Relaxed structures: amorphous SiO2/HfO2 with an oxide layer of 50% Ca and 50% Ge

Each slab has the added oxide between SiO2 below and HfO2 above. Learned potentials melted, quenched and relaxed it. DFT then relaxed only its middle, for up to 12 steps.

A slab (Ca4Ge4Hf24O108Si24), relaxed in r2SCAN:
164
Lattice="10.5 0 0 0 10.5 0 0 0 29" pbc="T T F"
O 7.487 4.775 5.227
O 4.785 4.361 5.336
O 6.222 2.207 5.499
O 2.153 3.563 5.696
O 9.976 4.324 5.661
O 9.567 6.902 5.692
Si 6.265 3.812 5.785
O 1.538 8.068 5.912
O 0.274 1.742 5.986
Si 8.825 5.439 5.99
O 9.984 9.557 6.081
O 6.051 10.086 6.059
O 8.296 1.01 6.153
Si 0.625 3.317 6.231
Si 3.409 4.463 6.219
O 2.889 5.972 6.241
O 4.306 8.141 6.316
Si 10.488 8.053 6.43
Si 6.728 1.001 6.483
Si 9.77 0.587 6.574
Si 2.859 7.511 6.681
Si 5.507 8.925 7.062
O 6.395 3.799 7.406
O 8.242 5.737 7.476
O 6.797 7.999 7.5
O 0.604 3.731 7.785
O 3.838 4.085 7.753
O 6.477 1.127 8.111
O 0.049 7.833 8.082
O 9.853 0.628 8.181
Si 7.15 6.618 8.294
O 2.609 7.785 8.265
Si 5.287 4.387 8.415
O 4.895 9.647 8.381
O 5.663 5.964 8.482
Si 1.251 8.07 9.131
Si 5.423 0.465 9.151
Si 1.107 3.335 9.313
Si 0.081 0.414 9.601
O 4.168 1.402 9.595
O 1.087 9.616 9.639
O 7.775 7.034 9.721
O 0.886 1.802 9.76
O 2.619 3.57 9.841
O 5.253 3.732 9.877
O 0.275 4.406 10.156
Si 3.963 2.844 10.335
O 1.093 6.991 10.336
O 6.234 0.119 10.489
O 9.488 0.319 10.783
Si 0.438 5.702 11.076
Si 8.301 7.061 11.238
O 9.379 5.894 11.487
O 9.045 8.434 11.608
O 5.51 8.582 11.925
O 3.918 2.795 11.959
Si 6.079 10.081 12
Si 9.063 9.984 12.102
O 7.137 6.601 12.263
O 4.567 6.035 12.4
O 1.21 5.364 12.465
Si 5.616 7.151 12.686
O 7.556 10.22 12.658
O 6.73 2.865 12.778
O 5.067 0.447 12.914
Ge 5.218 2.188 13.03
O 10.091 10.412 13.272
Ca 7.886 4.573 13.45
Ca 3.384 4.784 13.701
Si 0.431 5.295 13.95
O 10.149 6.736 14.049
O 9.884 4.089 14.142
O 5.753 7.472 14.288
O 4.488 2.711 14.585
O 1.6 4.957 14.978
Ge 10.297 10.145 14.994
O 1.315 9.312 15.159
O 7.864 6.505 15.316
O 9.038 8.88 15.27
Si 9.309 7.223 15.366
O 6.526 4.389 15.454
Ge 5.923 6.136 15.513
O 4.205 5.623 15.713
Ge 5.634 2.913 15.93
O 10.341 1.024 16.045
O 6.786 1.606 16.147
Ca 0.508 3.34 16.086
Ca 6.848 9.058 16.12
O 3.234 0.341 16.332
Si 2.331 9.504 16.406
O 10.264 6.898 16.603
O 3.218 8.191 16.578
O 5.814 7.215 16.898
O 4.816 2.668 17.506
Hf 3.719 6.538 17.584
O 1.435 9.839 17.827
O 8.913 2.543 17.936
O 1.424 4.722 17.921
O 7.991 8.076 17.906
O 1.72 2.081 17.989
O 5.303 5.165 18.147
O 5.451 10.489 18.067
O 8.675 10.492 18.055
Hf 3.571 1.105 18.152
Hf 7.156 1.297 18.15
Hf 10.42 1.121 18.317
O 8.66 5.402 18.342
Hf 0.15 6.247 18.414
Hf 6.861 6.54 18.645
O 2.026 7.203 18.722
O 4.711 7.539 19.036
O 6.867 2.697 19.512
Hf 1.762 3.623 19.603
Hf 8.731 3.82 19.601
Hf 5.096 3.871 19.619
Hf 1.547 8.895 19.645
Hf 8.605 9.055 19.566
O 3.56 2.464 19.731
O 10.269 7.848 19.653
Hf 5.359 9.222 19.703
O 10.477 2.546 19.83
O 3.401 10.133 19.846
O 0 10.352 19.999
O 0.011 5.05 20.126
O 3.387 5.004 20.068
O 7.045 10.486 20.073
O 6.908 5.098 20.17
O 6.979 7.903 20.15
O 5.206 3.949 21.748
O 1.704 3.952 21.75
O 8.701 3.951 21.747
O 5.202 9.2 21.748
O 1.708 9.202 21.754
O 8.703 9.2 21.75
O 1.704 1.229 21.946
O 5.202 1.228 21.947
O 8.703 1.226 21.944
O 1.704 6.48 21.944
O 5.204 6.477 21.942
O 8.704 6.479 21.945
Hf 3.453 0.114 22.236
Hf 6.951 0.115 22.232
Hf 10.453 0.116 22.235
Hf 3.454 5.365 22.23
Hf 6.953 5.365 22.231
Hf 10.453 5.367 22.232
Hf 1.704 2.702 23.334
Hf 5.203 2.703 23.335
Hf 8.702 2.703 23.332
Hf 1.706 7.951 23.336
Hf 5.204 7.952 23.332
Hf 8.704 7.952 23.335
O 3.455 3.997 23.706
O 6.953 3.999 23.709
O 10.45 3.999 23.706
O 3.457 9.247 23.712
O 6.951 9.248 23.707
O 10.453 9.248 23.71
O 3.451 1.556 23.761
O 6.954 1.557 23.757
O 10.453 1.557 23.759
O 3.455 6.804 23.757
O 6.954 6.806 23.756
O 10.455 6.806 23.759

A slab (Ca4Ge4Hf24O108Si24), relaxed in r2SCAN:
164
Lattice="10.5 0 0 0 10.5 0 0 0 29" pbc="T T F"
O 8.751 1.072 5.263
O 0.899 1.515 5.38
O 9.747 3.645 5.471
O 7.981 8.925 5.541
O 6.188 0.344 5.741
O 9.071 6.394 5.747
O 3.649 1.097 5.795
Si 9.928 2.061 5.851
Si 7.746 10.481 5.981
O 7.373 4.471 6.12
Si 8.949 4.845 6.252
Si 2.13 1.106 6.379
Si 8.864 7.868 6.422
O 10.311 8.581 6.501
Si 5.07 1.144 6.593
O 5.533 2.681 6.76
O 1.906 10.106 6.955
Si 6.373 3.944 7.27
O 9.815 1.931 7.48
O 2.064 2.247 7.512
O 8.029 0.079 7.586
O 5.334 5.141 7.611
Si 0.784 9.171 7.638
O 9.45 4.824 7.809
O 8.181 7.773 7.907
O 4.922 0.519 8.094
O 1.421 7.861 8.324
Si 9.256 0.728 8.419
O 7.304 3.575 8.564
O 10.433 10.126 8.65
O 3.167 4.187 8.76
Si 4.35 5.271 8.88
Si 2.384 2.801 8.975
O 3.718 6.763 8.959
Si 8.567 4.463 9.101
Si 2.657 7.883 9.377
Si 4.178 0.354 9.523
Si 7.995 7.434 9.521
O 3.456 9.32 9.49
O 3.125 1.543 9.653
O 8.289 5.886 9.757
O 8.818 1.13 9.887
O 1.262 3.112 10.097
O 5.257 5.004 10.188
O 6.476 7.397 10.246
O 9.235 3.661 10.279
O 8.911 8.391 10.443
O 2.05 7.493 10.807
O 5.027 0.398 10.869
Si 8.984 2.261 11.013
Si 5.83 6.117 11.21
Ca 5.053 8.81 11.381
Si 1.168 2.926 11.736
O 7.567 2.268 11.759
O 10.244 2.134 12
Si 9.314 8.632 12.035
O 4.693 6.772 12.101
O 6.891 5.408 12.217
Si 1.839 8.202 12.246
O 0.41 8.965 12.176
O 1.027 4.471 12.371
O 2.343 2.214 12.467
O 8.46 10.011 12.49
O 3.082 9.139 12.618
Ca 3.785 0.821 12.988
O 8.927 7.458 13.001
Si 6.804 2.49 13.126
O 5.394 3.366 13.081
O 1.919 6.988 13.396
O 6.146 8.918 13.414
Si 7.246 10.064 13.54
Si 6.308 4.704 13.582
O 6.452 1.006 13.671
Ge 1.621 5.289 13.741
O 7.535 3.639 14.049
Ca 4.17 7.714 14.331
O 3.117 4.823 14.632
O 5.837 5.785 14.626
Ca 7.626 7.189 14.643
O 0.405 5.337 15.038
O 7.849 9.9 15.093
O 3.711 9.961 15.212
O 3.455 2.014 15.315
Ge 3.823 3.701 15.759
Ge 0.424 6.726 16.081
Si 3.935 0.674 16.154
O 5.479 3.474 16.233
O 1.948 7.538 16.224
O 9.357 7.493 16.192
O 5.813 8.187 16.21
Ge 6.621 9.736 16.3
O 5.582 0.667 16.632
O 3.199 3.879 17.438
O 3.381 1.052 17.698
O 7.473 9.244 17.797
Hf 6.059 2.602 17.897
O 7.658 3.827 17.941
O 0.34 6.365 17.907
O 7.67 1.319 17.968
O 0.349 3.741 18.009
O 3.953 6.496 18.032
O 3.897 9.007 18.011
O 0.351 1.236 18.092
O 7.364 6.64 18.124
O 0.409 8.892 18.107
Hf 2.226 7.858 18.245
Hf 5.565 7.747 18.28
Hf 9.135 7.823 18.26
Hf 1.962 2.536 18.361
Hf 9.233 2.594 18.482
O 5.541 4.022 19.3
Hf 0.4 5.144 19.545
Hf 3.859 5.149 19.491
Hf 7.386 5.186 19.497
Hf 0.389 10.321 19.54
Hf 3.901 10.412 19.492
Hf 7.394 10.485 19.524
O 5.609 1.325 19.72
O 5.713 9.253 19.697
O 9.056 9.29 19.739
O 2.172 3.987 19.795
O 2.186 9.313 19.796
O 9.162 4.032 19.918
O 2.105 6.548 19.91
O 9.21 6.554 19.929
O 2.217 1.325 19.986
O 9.14 1.305 20.048
O 5.616 6.47 20.005
O 0.396 0.164 21.634
O 3.897 0.159 21.632
O 7.401 0.158 21.633
O 0.403 5.415 21.639
O 3.895 5.407 21.637
O 7.396 5.409 21.634
O 0.398 2.692 21.825
O 3.898 2.685 21.829
O 7.4 2.685 21.828
O 0.4 7.941 21.828
O 3.898 7.934 21.831
O 7.4 7.935 21.829
Hf 2.146 1.574 22.114
Hf 5.648 1.572 22.116
Hf 9.15 1.573 22.118
Hf 2.148 6.822 22.123
Hf 5.648 6.821 22.12
Hf 9.15 6.824 22.119
Hf 0.399 4.158 23.22
Hf 3.897 4.157 23.22
Hf 7.399 4.156 23.218
Hf 0.399 9.411 23.218
Hf 3.899 9.408 23.217
Hf 7.4 9.408 23.218
O 2.147 0.203 23.587
O 5.648 0.2 23.589
O 9.147 0.201 23.593
O 2.147 3.009 23.644
O 5.649 3.008 23.642
O 9.15 3.009 23.646
O 5.647 5.45 23.592
O 2.149 5.452 23.599
O 9.146 5.45 23.59
O 2.149 8.262 23.647
O 5.649 8.26 23.643
O 9.15 8.259 23.645

A slab (Ca4Ge4Hf24O108Si24), relaxed in r2SCAN:
164
Lattice="10.5 0 0 0 10.5 0 0 0 30" pbc="T T F"
O 8.5 3.417 5.42
O 6.526 1.433 5.939
Si 7.221 2.867 6.34
O 3.839 0.305 6.508
O 5.876 3.805 6.553
Si 9.366 3.855 6.81
Si 5.399 0.698 6.905
O 0.466 3.497 7.03
O 9.153 5.465 6.962
O 6.089 9.77 7.173
O 1.533 9.385 7.359
Si 2.679 0.043 7.656
O 8.234 2.994 7.692
O 3.312 3.668 7.653
O 7.688 7.738 7.75
O 1.906 1.447 7.888
Si 4.943 3.433 7.864
Si 1.785 3.06 7.955
O 5.182 1.82 8.095
Si 8.811 6.591 8.083
O 10.291 7.312 8.275
Si 6.584 8.789 8.34
Si 1.046 8.331 8.538
O 5.672 4.279 9.043
O 2.461 7.602 8.982
O 5.242 8.067 8.963
O 3.459 9.999 9.002
O 8.081 5.749 9.28
O 7.314 9.8 9.389
O 1.367 3.552 9.451
Si 3.756 8.474 9.534
O 0.505 9.265 9.752
Si 6.934 4.788 9.97
O 7.826 3.646 10.706
Si 1.906 4.3 10.881
O 3.434 4.844 10.965
O 1.018 5.662 11.04
Si 7.278 10.089 10.954
O 6.024 5.467 11.139
O 3.766 8.377 11.139
O 5.02 2.926 11.212
Si 10.316 9.249 11.203
O 6.854 1.071 11.372
O 8.76 9.696 11.424
O 4.359 0.361 11.618
Si 4.84 4.479 11.743
O 6.279 9.068 11.736
O 10.157 7.741 11.833
Si 5.397 1.571 11.952
Si 4.684 9.339 12.047
O 0.527 10.435 12.045
O 9.527 2.3 12.168
Si 8.554 3.632 12.162
Si 0.035 6.171 12.208
O 1.686 3.438 12.257
O 9.339 5.088 12.281
Si 10.198 1.032 12.962
O 4.997 4.466 13.332
O 7.583 3.599 13.432
O 5.386 1.72 13.548
O 4.444 9.105 13.607
O 0.597 6.413 13.71
Ca 8.402 8.702 13.793
Si 1.696 3.062 13.869
O 9.246 0.261 13.987
O 0.794 1.681 13.98
O 6.574 7.465 14.18
Ge 6.059 3.182 14.339
O 3.016 2.731 14.626
O 0.707 4.069 14.748
Si 5.568 8.598 14.683
O 6.617 9.832 14.943
Si 0.66 5.648 15.159
O 7.182 1.892 15.347
O 2.218 9.003 15.449
Ca 3.144 0.81 15.614
Ca 9.401 1.715 15.757
O 5.727 3.886 15.845
Ca 6.085 5.948 15.773
O 9.617 8.423 15.816
O 1.921 6.167 16.001
O 4.739 8.143 15.967
Si 6.675 0.552 16.052
O 9.839 5.872 16.082
Ge 0.664 9.229 16.176
O 0.552 0.395 16.701
O 5.188 0.47 16.732
Hf 3.069 7.518 16.92
O 7.949 0.253 17.032
Ge 9.238 7.231 17.185
O 4.484 6.027 17.301
O 7.68 6.403 17.453
O 1.126 8.513 17.751
O 2.875 0.767 18.034
O 9.113 8.626 18.498
O 3.468 8.778 18.609
Hf 4.652 0.056 18.708
O 9.954 6.335 18.692
Hf 1.211 10.498 18.746
O 9.786 3.801 18.811
O 2.574 6.341 18.822
O 6.296 9.164 18.833
O 6.345 1.237 18.915
O 6.276 4.202 18.928
Hf 4.355 5.069 18.948
O 9.9 0.834 19.049
Hf 8.126 5.086 19.039
Hf 7.988 10.464 19.042
O 2.705 3.759 19.077
Hf 1.018 5.117 19.319
O 4.726 6.617 20.209
O 4.315 1.469 20.264
O 1.449 1.571 20.266
Hf 6.313 2.625 20.338
O 7.933 6.642 20.301
Hf 2.84 7.823 20.29
Hf 9.77 7.804 20.278
Hf 9.867 2.434 20.355
Hf 6.261 7.952 20.374
Ge 2.941 2.579 20.495
O 1.088 9.191 20.48
O 8.067 1.46 20.586
O 0.973 6.637 20.677
O 4.476 3.851 20.844
O 8.066 3.935 20.785
O 4.532 9.159 20.841
O 8.107 9.178 20.805
O 0.874 3.955 20.894
O 2.79 2.778 22.448
O 9.793 2.785 22.446
O 2.792 8.029 22.439
O 6.291 8.033 22.443
O 9.791 8.035 22.447
O 6.287 2.782 22.45
O 2.793 0.056 22.641
O 6.293 0.061 22.636
O 9.793 0.061 22.633
O 2.791 5.304 22.635
O 6.293 5.308 22.638
O 9.79 5.312 22.644
Hf 1.038 4.193 22.93
Hf 4.541 4.189 22.929
Hf 8.042 4.196 22.931
Hf 1.042 9.444 22.925
Hf 4.543 9.443 22.925
Hf 8.043 9.444 22.926
Hf 2.792 1.527 24.032
Hf 6.293 1.526 24.031
Hf 9.793 1.528 24.028
Hf 2.793 6.777 24.022
Hf 6.293 6.78 24.026
Hf 9.792 6.782 24.032
O 1.038 2.82 24.404
O 4.537 2.822 24.408
O 8.044 2.82 24.401
O 4.542 5.63 24.449
O 1.044 8.072 24.398
O 4.541 8.072 24.397
O 8.041 8.074 24.399
O 1.04 0.378 24.454
O 4.545 0.38 24.453
O 8.043 0.379 24.454
O 1.044 5.631 24.455
O 8.04 5.632 24.46

A slab (Ca4Ge4Hf24O108Si24), relaxed in r2SCAN:
164
Lattice="10.5 0 0 0 10.5 0 0 0 29" pbc="T T F"
O 1.021 2.878 5.345
O 8.848 3.365 5.325
O 9.662 0.844 5.475
O 3.728 3.622 5.51
O 1.872 5.429 5.531
O 8.934 8.699 5.472
O 8.555 5.945 5.554
O 5.6 1.878 5.813
O 6.349 4.383 5.806
Si 10.038 2.383 5.864
Si 2.183 3.877 5.94
Si 7.954 4.515 6.071
O 3.03 7.819 6.159
Si 8.817 10.15 6.207
Si 5.149 3.364 6.258
Si 9.135 7.288 6.274
O 4.617 9.996 6.327
O 7.244 10.468 6.324
Si 1.817 6.752 6.487
O 0.26 7.228 6.451
Si 5.798 0.552 6.703
Si 4.233 8.568 6.994
O 5.679 7.827 7.189
O 10.024 2.492 7.492
O 2.139 3.711 7.561
O 8.223 7.359 7.632
O 8.171 4.303 7.686
O 9.385 9.998 7.708
O 4.959 3.397 7.886
O 2.187 6.271 7.998
O 5.723 0.973 8.285
Si 9.48 3.697 8.434
Si 6.803 7.678 8.358
O 0.044 4.913 8.537
O 3.749 8.803 8.508
O 1.15 9.013 8.505
Si 1.66 4.864 8.593
Si 10.202 9.527 8.989
Si 5.335 2.405 9.082
O 6.519 6.248 9.095
O 6.887 8.927 9.323
Si 2.465 8.896 9.496
O 10.291 0.512 9.704
O 9.028 2.861 9.774
O 6.298 3.48 9.925
O 4.079 2.066 10.022
O 2.121 4.714 10.132
Si 6.147 5.113 10.175
O 9.829 8.537 10.225
Si 9.15 1.374 10.465
O 4.586 5.43 10.461
O 3.077 10.036 10.49
O 1.846 7.889 10.625
O 7.847 0.391 10.659
Si 7.038 9.483 10.834
O 1.716 1.826 11.308
Si 3.263 5.001 11.258
Si 3.296 2.135 11.446
O 5.572 9.823 11.384
O 7.039 5.48 11.499
Si 0.466 8.344 11.463
O 7.559 8.253 11.788
Si 4.043 10.037 11.788
O 9.72 1.618 11.959
O 3.526 3.611 12.052
O 0.728 9.87 12.096
Si 0.685 0.979 12.25
O 3.872 1.002 12.449
O 2.936 6.103 12.393
Si 7.124 6.837 12.501
O 0.088 7.335 12.585
O 3.6 8.975 12.934
O 5.566 6.966 12.952
O 6.495 1.937 13.329
Ge 3.908 7.285 13.253
O 7.962 6.262 13.718
O 0.981 1.385 13.806
Ca 6.789 4.092 13.766
Ca 10.143 5.958 14.181
O 1.541 4.205 14.366
Ge 0.481 2.852 14.627
O 9.405 3.696 14.693
Hf 6.729 0.982 14.898
O 3.461 7.123 14.906
O 4.611 4.388 15.047
O 8.681 1.091 15.146
O 6.316 9.371 15.417
Hf 2.817 5.286 15.568
O 4.885 1.169 15.888
O 6.872 2.953 15.889
O 0.984 6.316 16.096
Ca 3.891 9.674 16.13
O 0.364 2.241 16.282
Hf 4.847 3.038 16.444
Ca 9.709 10.225 16.441
Hf 8.795 2.827 16.569
O 2.889 3.379 16.849
O 6.409 6.66 16.783
Ge 6.618 8.406 16.834
O 2.327 0.544 17.314
O 8.277 8.544 17.41
O 3.248 5.86 17.457
O 8.305 1.155 17.61
O 8.415 4.65 17.682
O 2.713 8.42 17.8
Hf 1.385 6.751 17.963
O 5.383 8.915 18.011
Hf 1.562 2.457 18.093
O 5.267 3.991 18.243
O 0.284 8.798 18.192
Hf 6.612 5.526 18.338
O 10.087 2.895 18.479
Ge 1.698 9.917 18.52
O 1.211 4.682 18.587
O 0.518 0.731 19.04
Hf 3.519 4.783 19.209
O 10.316 6.59 19.269
Hf 9.048 8.181 19.285
Hf 9.058 1.325 19.425
Hf 9.629 4.668 19.352
O 5.125 6.34 19.43
Hf 4.082 8.094 19.364
O 2.725 2.972 19.726
O 7.874 6.468 19.699
O 2.64 6.613 19.834
O 8.126 3.084 19.909
O 2.793 9.752 19.884
O 8.263 9.961 19.85
O 3.99 1.242 21.499
O 9.237 1.239 21.48
O 3.988 4.74 21.498
O 9.238 4.734 21.483
O 3.99 8.236 21.498
O 9.238 8.239 21.481
O 1.462 1.238 21.686
O 6.709 1.235 21.683
O 1.464 4.734 21.689
O 6.708 4.736 21.677
O 1.464 8.239 21.688
O 6.71 8.235 21.674
Hf 2.58 2.986 21.985
Hf 7.827 2.986 21.961
Hf 2.581 6.487 21.982
Hf 7.828 6.485 21.961
Hf 2.578 9.988 21.981
Hf 7.826 9.985 21.96
Hf 5.245 1.234 23.081
Hf 10.485 1.235 23.069
Hf 5.245 4.735 23.078
Hf 10.489 4.733 23.071
Hf 5.247 8.233 23.076
Hf 10.489 8.236 23.069
O 9.195 2.985 23.436
O 9.196 6.486 23.436
O 9.193 9.991 23.435
O 1.137 2.983 23.506
O 3.951 2.989 23.458
O 6.393 2.986 23.494
O 1.136 6.486 23.498
O 3.949 6.487 23.458
O 6.394 6.485 23.492
O 1.135 9.986 23.502
O 3.949 9.988 23.453
O 6.393 9.98 23.494

A slab (Ca4Ge4Hf24O108Si24), relaxed in r2SCAN:
164
Lattice="10.5 0 0 0 10.5 0 0 0 29" pbc="T T F"
O 0.058 4.29 5.275
O 0.013 8.662 5.267
O 8.322 10.027 5.346
O 9.067 2.102 5.383
O 1.52 6.485 5.517
O 8.272 7.332 5.54
O 2.605 4.09 5.64
O 2.578 8.879 5.606
O 6.614 1.457 5.664
O 8.034 4.657 5.737
Si 9.26 3.594 5.944
Si 9.034 8.709 5.916
Si 8.101 0.973 6.019
Si 1.323 4.971 6.014
Si 1.286 8.006 5.995
O 4.821 10.1 6.03
O 4.25 2.17 6.124
O 4.728 7.453 6.161
Si 5.319 1.043 6.52
O 4.949 4.838 6.462
Si 8.076 6.075 6.544
Si 3.943 8.838 6.457
Si 3.852 3.66 6.552
Si 5.199 6.271 7.167
O 6.773 6.34 7.428
O 9.126 8.83 7.541
O 8.233 0.871 7.642
O 9.481 3.463 7.561
O 1.112 4.947 7.642
O 9.29 6.03 7.625
O 1.049 8.034 7.608
O 3.565 8.89 8.036
O 5.707 0.946 8.11
O 3.523 3.583 8.112
Si 10.117 4.784 8.265
Si 10.39 8.672 8.543
O 4.507 6.543 8.614
O 0.143 10.279 8.735
Si 7.152 0.854 8.861
O 1.491 1.993 8.889
Si 3.999 7.929 9.245
Si 2.693 3.004 9.383
Si 0.845 0.765 9.781
O 7.664 2.11 9.799
O 9.769 4.966 9.843
O 2.586 7.619 9.923
O 7.122 10.134 9.921
O 0.078 8.063 10.029
O 5.127 8.575 10.177
O 3.777 1.988 10.251
O 5.081 4.205 10.383
O 2.097 3.98 10.464
O 7.175 5.883 10.539
O 1.839 10.135 10.59
Si 1.512 8.522 10.687
O 10.428 1.338 10.984
Si 8.657 5.326 10.987
Si 6.22 9.381 11.08
Si 4.747 2.85 11.191
Ge 5.663 5.532 11.333
Si 7.753 2.382 11.398
O 4.288 6.565 11.577
O 8.435 3.851 11.694
O 6.156 2.333 11.811
O 7.287 8.385 11.862
O 9.22 6.511 11.96
O 1.934 8.142 12.205
O 5.479 10.233 12.206
O 9.76 9.229 12.298
Ca 1.395 3.338 12.396
O 8.392 1.316 12.47
O 3.907 3.2 12.615
Si 3.138 7.077 12.607
Si 8.714 7.983 12.555
Ge 10.07 0.497 12.72
O 5.971 4.891 12.963
Ca 3.16 10.409 12.96
O 2.286 5.756 13.115
O 1.161 1.151 13.168
Si 4.94 3.881 13.719
O 3.892 7.982 13.688
Ca 6.968 0.303 14.105
O 8.452 7.686 14.148
O 9.617 0.17 14.503
O 5.555 2.762 14.638
O 4.135 4.904 14.758
Ge 2.395 5.465 14.863
O 4.713 0.013 15.041
O 1.399 4.102 15.168
O 2.148 9.79 15.157
Hf 3.812 8.752 15.546
O 2.269 6.994 15.636
O 5.66 7.304 15.761
Hf 7.686 7.417 15.95
Hf 0.429 10.376 15.954
O 7.139 1.583 16.151
O 7.332 9.329 16.211
Hf 4.916 1.641 16.293
O 7.34 5.191 16.294
Hf 5.317 5.457 16.487
O 3.171 2.405 16.552
O 0.731 1.607 17.067
O 0.459 8.589 17.059
Hf 1.641 3.479 17.156
O 3.293 5.148 17.192
Hf 7.517 3.347 17.4
O 9.303 10.441 17.428
Ge 7.303 0.178 17.463
O 5.519 3.529 17.463
O 3.415 8.397 17.468
O 0.765 5.417 17.576
O 5.47 0.32 17.731
Hf 1.781 7.194 17.718
O 8.696 7.067 17.78
O 9.731 3.511 18.127
O 5.383 6.262 18.293
O 7.867 1.672 18.409
Hf 9.91 1.442 18.732
Ca 5.159 8.713 18.83
Hf 9.571 8.819 18.789
Hf 9.655 5.526 18.87
O 7.461 9.601 18.946
Hf 4.014 5.053 19.085
O 2.53 3.572 19.186
O 7.452 4.099 19.324
O 0.331 7.199 19.354
O 0.515 10.148 19.401
O 2.827 6.503 19.591
O 8.754 1.036 20.439
O 0.662 1.793 20.454
O 3.696 9.396 20.531
O 0.407 4.844 20.595
O 8.698 5.936 20.719
O 5.281 5.151 20.835
O 8.87 8.767 20.774
O 6.185 8.525 20.916
Hf 1.788 3.319 21.081
Hf 6.773 3.632 21.101
Hf 2.074 10.474 21.116
Hf 7.215 10.37 21.183
O 6.078 1.71 21.256
Hf 1.68 6.581 21.338
O 1.222 8.55 21.452
O 3.101 1.87 21.608
Hf 7.352 7.054 21.863
Hf 9.772 1.555 22.026
O 8.406 3.05 22.148
O 2.716 4.776 22.087
Hf 9.561 4.863 22.243
Hf 4.56 8.69 22.319
O 7.283 5.126 22.55
O 3.264 7.104 22.545
Hf 9.945 8.834 22.485
O 0.593 0.106 22.637
Hf 4.571 5.363 22.65
O 8.595 0.012 22.692
Hf 4.687 1.461 22.689
O 0.368 3.244 22.669
O 0.144 6.523 22.729
O 3.365 10.253 22.849
O 5.879 10.271 22.809
O 5.649 7.076 23.083
O 5.018 3.411 23.164
O 8.411 7.812 23.256

A slab (Ca4Ge4Hf24O108Si24), relaxed in r2SCAN:
164
Lattice="10.5 0 0 0 10.5 0 0 0 28" pbc="T T F"
O 4.976 3.59 5.031
O 7.311 4.863 5.083
O 5.118 6.359 5.092
O 6.064 8.851 5.144
O 5.819 0.955 5.233
O 8.697 2.614 5.337
O 8.28 0.032 5.364
O 0.345 1.408 5.41
O 3.318 1.573 5.51
Si 5.746 4.946 5.548
O 3.46 8.271 5.747
Si 4.845 2.131 5.783
O 9.864 5.05 5.841
Si 5.002 7.804 5.821
Si 6.719 10.214 5.768
Si 9.296 1.217 5.913
Si 8.514 4.124 5.895
Si 1.825 1.175 6.088
O 1.703 10.051 6.093
O 1.164 7.209 6.298
Si 2.095 8.552 6.573
Si 0.31 5.913 6.872
O 5.679 4.941 7.18
O 5.481 2.404 7.293
O 1.847 2.175 7.376
O 7.958 3.794 7.392
O 5.318 7.782 7.421
O 6.62 9.999 7.406
O 9.252 0.925 7.543
O 1.253 4.799 7.605
Si 6.4 3.652 7.864
O 9.771 6.56 7.898
O 2.117 8.838 8.172
Si 1.799 3.466 8.354
Si 5.643 9.071 8.355
O 8.858 8.914 8.572
O 4.357 10.012 8.672
Si 9.175 10.496 8.828
Si 9.382 7.477 9.164
Si 2.842 9.819 9.259
O 0.605 2.874 9.352
O 6.502 3.64 9.43
O 3.049 3.695 9.399
O 0.091 0.127 9.582
O 2.343 0.799 9.623
O 8.061 0.737 9.745
O 6.309 8.851 9.835
O 8.316 6.601 10.056
O 0.138 7.827 10.102
Si 0.864 1.486 10.22
O 2.629 8.915 10.6
Si 3.211 3.195 10.968
Si 6.334 3.425 10.982
Si 1.413 7.956 11.053
O 4.819 2.867 11.203
O 1.979 6.465 11.234
Si 8.348 1.095 11.303
O 9.947 1.545 11.427
O 1.906 2.282 11.432
Si 6.535 9.069 11.439
O 7.382 2.381 11.631
O 6.631 4.954 11.617
Si 7.753 6.258 11.553
O 6.905 7.585 11.998
O 7.716 10.158 11.957
O 3.158 4.362 12.11
O 5.126 9.54 12.117
O 0.886 8.545 12.488
Si 2.285 5.659 12.602
O 8.884 5.906 12.617
Ca 0.22 2.927 13.124
O 0.918 5.192 13.307
O 3.949 1.331 13.373
Ca 5.16 5.137 13.557
O 3.298 6.396 13.562
Ge 4.456 10.166 13.587
O 8.838 1.582 13.927
Si 1.338 8.87 13.997
O 2.96 9.272 14.13
Hf 9.879 6.092 14.406
O 0.464 10.101 14.587
O 1.663 2.122 14.705
O 5.57 7.056 14.717
O 8.412 7.579 14.693
Ge 3.4 2.21 14.791
Ca 8.517 9.941 14.825
O 5.673 10.345 14.816
O 9.575 4.237 14.899
O 0.966 7.565 14.925
O 6.695 3.699 15.07
O 4.143 3.684 15.204
Hf 8.403 2.708 15.363
Ca 3.474 7.3 15.547
Ge 6.956 7.356 15.657
Hf 1.222 0.665 16.144
O 3.392 1.15 16.286
O 7.693 1.202 16.596
O 10.269 2.03 16.578
O 7.13 5.871 16.632
O 6.965 8.916 16.583
Hf 5.722 4.186 16.73
O 9.851 6.306 16.681
Hf 5.55 0.042 16.842
O 4.271 5.603 16.894
O 4.263 9.046 16.902
O 9.54 9.108 16.879
O 1.519 9.287 17.091
Ge 0.269 7.811 17.206
O 5.435 2.149 17.454
O 1.84 6.999 17.734
O 7.391 3.827 17.981
O 1.718 1.089 18.207
O 2 3.704 18.175
Hf 8.486 5.745 18.233
Hf 3.51 2.183 18.345
Hf 0.317 2.497 18.413
Hf 3.091 5.573 18.442
Hf 3.059 9.018 18.423
Hf 8.163 9.02 18.386
Hf 7.547 1.825 18.536
O 6.725 0.02 18.648
O 7.359 7.306 18.711
O 4.157 0.311 18.873
O 9.41 0.869 18.901
O 4.437 3.973 18.94
O 9.86 7.557 18.882
O 9.732 4.079 18.961
O 4.056 7.387 19.015
O 3.093 2.223 20.566
O 8.344 2.219 20.566
O 3.095 5.716 20.561
O 8.343 5.721 20.561
O 3.093 9.232 20.558
O 8.341 9.231 20.557
O 0.368 2.221 20.765
O 5.619 2.218 20.755
O 0.365 5.718 20.758
O 5.617 5.714 20.762
O 0.366 9.222 20.755
O 5.615 9.217 20.758
Hf 4.5 0.468 21.047
Hf 9.75 0.471 21.05
Hf 4.506 7.466 21.048
Hf 9.753 7.471 21.045
Hf 4.5 3.964 21.052
Hf 9.752 3.967 21.053
Hf 7.083 2.215 22.148
Hf 1.838 5.718 22.144
Hf 7.088 5.715 22.147
Hf 1.837 9.223 22.142
Hf 7.088 9.22 22.144
Hf 1.837 2.219 22.152
O 3.126 0.471 22.521
O 8.375 0.467 22.522
O 3.128 3.97 22.525
O 8.376 3.97 22.521
O 3.13 7.472 22.514
O 8.38 7.472 22.514
O 0.684 0.468 22.576
O 5.933 0.468 22.573
O 0.687 3.972 22.579
O 5.936 3.963 22.577
O 0.691 7.471 22.567
O 5.941 7.466 22.573
